Relaxed surfaces of ScBiO4 (P2/c)

Miller indices refer to the conventional cell with roughly a = 4.9 Å, b = 5.8 Å, c = 5.2 Å, beta = 91.0°. A slab's termination, or an adsorbate's site, needn't be the most stable one. Unless it was free, the lattice is the bulk crystal's, which may come from another functional.

A (11-1) slab (16 Bi, 64 O and 16 Sc atoms), relaxed in r2SCAN+rVV10:
96
Lattice="7.0748 0 0 0.5898 13.5509 0 0 0 27.6898" pbc="T T F"
O 4.151 9.613 7.857
O 1.153 2.26 7.985
O 3.194 8.604 8.21
O 6.977 1.749 8.306
O 5.211 6.432 8.465
Bi 1.65 10.438 8.62
O 1.73 12.919 8.591
Bi 4.96 3.498 8.684
O 4.837 12.915 8.786
O 1.21 6.143 8.867
O 3.225 4.627 9.09
Sc 3.251 6.772 9.064
O 6.827 11.361 9.118
Sc 6.876 13.412 9.089
Bi 2.644 0.608 9.321
Sc 4.939 10.749 9.42
Sc 1.338 4.033 9.525
Bi 6.685 7.254 9.557
O 6.396 4.264 9.94
O 4.378 1.902 10.034
O 3.009 10.907 10.076
O 0.964 8.71 10.162
O 5.209 8.763 10.183
O 1.54 2.176 10.424
O 6.558 0.092 11.077
O 3.341 6.891 11.09
O 3.038 13.497 11.342
O 1.359 4.624 11.5
O 6.257 6.668 11.489
O 5.137 11.291 11.499
O 4.38 4.139 12.026
Sc 6.405 4.638 12.004
Sc 3.132 11.515 11.997
O 1.123 10.932 12.062
Bi 0.969 1.336 12.205
Bi 4.778 8.187 12.155
Sc 4.438 2.044 12.341
O 6.435 2.592 12.44
Sc 1.199 8.873 12.405
O 3.2 9.414 12.532
Bi 6.663 12.161 12.516
Bi 2.901 5.428 12.561
O 6.339 9.03 13.139
O 4.703 0.125 13.189
O 2.549 2.211 13.156
O 1.48 6.924 13.21
O 4.314 6.686 13.579
O 1.069 13.384 13.56
O 6.602 4.928 14.079
O 3.362 11.781 14.097
O 2.361 4.69 14.448
O 4.577 2.585 14.519
O 1.292 9.403 14.501
O 6.213 11.489 14.469
O 0.642 2.2 15.125
Bi 0.941 6.186 15.096
Bi 4.843 13.004 15.142
O 4.481 9.022 15.218
Sc 2.642 2.741 15.252
Sc 6.478 9.57 15.317
Bi 6.138 3.427 15.503
Bi 2.872 10.278 15.453
O 2.718 0.682 15.596
O 6.536 7.475 15.631
Sc 0.709 0.1 15.661
Sc 4.511 6.976 15.654
O 5.78 0.323 16.158
O 4.659 4.946 16.168
O 2.483 6.99 16.157
O 1.393 11.668 16.315
O 0.501 4.723 16.567
O 4.359 11.522 16.581
O 2.301 9.438 17.234
O 2.877 2.904 17.496
O 5.707 2.851 17.475
O 0.832 0.707 17.582
O 6.538 9.712 17.623
O 4.52 7.351 17.717
Bi 4.231 4.36 18.1
Sc 2.503 7.581 18.133
Sc 5.977 0.866 18.238
Bi 1.197 11.006 18.336
O 4.089 0.253 18.54
Sc 0.59 4.842 18.593
O 0.617 6.987 18.568
Sc 4.63 11.753 18.568
O 2.631 5.471 18.791
O 6.669 12.25 18.872
Bi 2.191 1.176 19.037
Bi 5.956 8.117 18.974
O 2.701 12.247 19.066
O 5.705 5.182 19.193
O 0.647 3.01 19.448
O 3.939 9.865 19.351
O 2.688 9.354 19.673
O 6.765 2.001 19.8

A (110) slab (6 Bi, 24 O and 6 Sc atoms), relaxed in r2SCAN+rVV10:
36
Lattice="5.2639 0 0 0.1133 7.5105 0 0 0 24.7721" pbc="T T F"
O 0.269 0.329 7.394
O 2.317 3.964 7.484
O 2.96 1.137 8.017
Sc 3.862 3.067 8.046
O 4.912 4.918 7.97
Bi 4.083 6.756 8.144
Sc 1.386 4.421 9.123
O 2.284 6.339 9.074
O 0.36 2.601 9.154
Bi 1.273 0.811 9.262
O 3.073 3.464 9.901
O 4.958 7.212 9.96
O 2.188 0.879 11.093
O 0.42 4.65 11.114
Bi 3.966 3.619 11.738
Sc 3.998 7.408 11.824
O 4.816 1.773 11.902
O 3.04 5.568 11.916
Sc 1.266 1.349 12.948
O 2.224 3.189 12.856
O 0.447 6.983 12.87
Bi 1.298 5.138 13.034
O 2.963 0.368 13.679
O 4.844 4.106 13.658
O 0.306 1.545 14.813
O 2.191 5.293 14.871
Bi 3.877 0.436 15.51
Sc 3.878 4.336 15.649
O 4.904 6.156 15.618
O 2.98 2.418 15.698
Bi 1.181 2.001 16.628
Sc 1.402 5.69 16.726
O 2.191 0.109 16.755
O 0.352 3.839 16.802
O 2.947 4.793 17.288
O 4.882 0.917 17.378

A (100) slab (6 Bi, 24 O and 6 Sc atoms), relaxed in r2SCAN+rVV10:
36
Lattice="5.2639 0 0 0 5.7345 0 0 0 29.4502" pbc="T T F"
Bi 4.193 4.601 7.279
O 2.215 4.083 8.04
O 4.334 0.571 8.279
O 2.285 2.664 8.429
O 4.87 3.475 8.803
Sc 3.912 1.883 9.679
Sc 1.266 3.813 9.914
O 0.361 2.22 10.859
O 2.85 0.499 11.008
O 2.957 3.344 10.996
O 0.275 5.145 11.133
Bi 3.819 4.695 12.247
Bi 1.211 1.016 12.257
O 4.708 0.606 13.357
O 2.099 5.146 13.393
O 2.07 2.284 13.607
O 4.716 3.447 13.595
Sc 3.784 1.902 14.716
Sc 1.14 3.832 14.734
O 2.855 3.451 15.843
O 0.208 2.288 15.855
O 2.825 0.588 16.057
O 0.217 5.129 16.094
Bi 1.106 1.04 17.204
Bi 3.713 4.718 17.193
O 4.649 0.59 18.317
O 2.075 5.236 18.442
O 1.967 2.39 18.454
O 4.563 3.515 18.591
Sc 3.658 1.921 19.537
Sc 1.012 3.851 19.771
O 0.054 2.259 20.647
O 2.639 3.071 21.021
O 0.59 5.163 21.171
O 2.709 1.652 21.411
Bi 0.731 1.134 22.172

A (010) slab (4 Bi, 16 O and 4 Sc atoms), relaxed in r2SCAN+rVV10:
24
Lattice="4.8514 0 0 -0.1229 5.2625 0 0 0 25.1805" pbc="T T F"
O 3.564 2.847 7.368
O 1.103 5.047 7.368
Sc 2.395 1.316 7.968
Bi -0.092 3.947 8.573
O 3.681 0.347 9.127
O 1.109 2.284 9.127
O 3.674 3.006 10.275
O 0.993 4.887 10.275
Bi -0.031 1.316 10.743
Sc 2.334 3.947 11.593
O 3.524 0.408 12.021
O 1.266 2.223 12.021
O 3.463 3.039 13.159
O 1.204 4.854 13.159
Sc 2.395 1.316 13.588
Bi -0.092 3.947 14.437
O 3.736 0.375 14.906
O 1.054 2.256 14.906
O 3.62 2.978 16.054
O 1.048 4.916 16.054
Bi -0.031 1.316 16.608
Sc 2.334 3.947 17.212
O 3.626 0.216 17.813
O 1.164 2.416 17.813

A (101) slab (10 Bi, 40 O and 10 Sc atoms), relaxed in r2SCAN+rVV10 with the first 24 atoms held:
60
Lattice="5.7345 0 0 0 7.2414 0 0 0 34.7108" pbc="T T F"
O 0.598 4.381 14.376
O 3.461 4.548 14.501
Bi 1.005 2.355 14.711
Sc 1.917 5.976 14.711
O 3.461 0.162 14.921
O 0.598 0.33 15.047
O 5.136 2.427 16.139
O 2.273 2.594 16.264
Bi 4.729 0.401 16.474
Sc 3.818 4.022 16.474
O 2.273 5.449 16.684
O 5.136 5.617 16.809
O 0.598 0.472 17.901
O 3.461 0.639 18.027
Sc 1.917 2.067 18.237
Bi 1.005 5.688 18.237
O 3.461 3.495 18.447
O 0.598 3.662 18.572
O 5.136 5.759 19.664
O 2.273 5.926 19.79
Sc 3.818 0.113 20
Bi 4.729 3.733 20
O 2.273 1.541 20.21
O 5.136 1.708 20.335
O 5.16 2.862 8.83
Bi 4.575 0.909 9.124
O 2.301 3.997 9.281
O 2.459 5.41 9.445
O 5.398 6.058 9.501
Sc 4.372 4.347 9.712
O 0.642 1.023 10.477
O 3.391 1.194 10.856
Bi 1.079 6.262 11.031
Sc 1.862 2.643 11.083
O 0.431 4.164 11.332
O 3.428 3.988 11.493
O 5.153 6.359 12.479
O 2.289 6.454 12.703
Sc 3.797 0.7 12.847
Bi 4.745 4.331 12.97
O 2.197 2.091 13.066
O 5.124 2.261 13.27
O 0.611 3.827 21.441
O 3.538 3.997 21.645
Bi 0.989 1.758 21.741
Sc 1.938 5.389 21.864
O 3.446 6.877 22.007
O 0.581 6.971 22.232
O 2.306 2.101 23.218
O 5.304 1.925 23.378
Sc 3.872 3.446 23.628
Bi 4.655 7.068 23.68
O 2.343 4.895 23.855
O 5.092 5.066 24.233
Sc 1.363 1.742 24.999
O 0.336 0.031 25.209
O 3.275 0.679 25.266
O 3.433 2.092 25.43
Bi 1.159 5.18 25.586
O 0.574 3.227 25.881
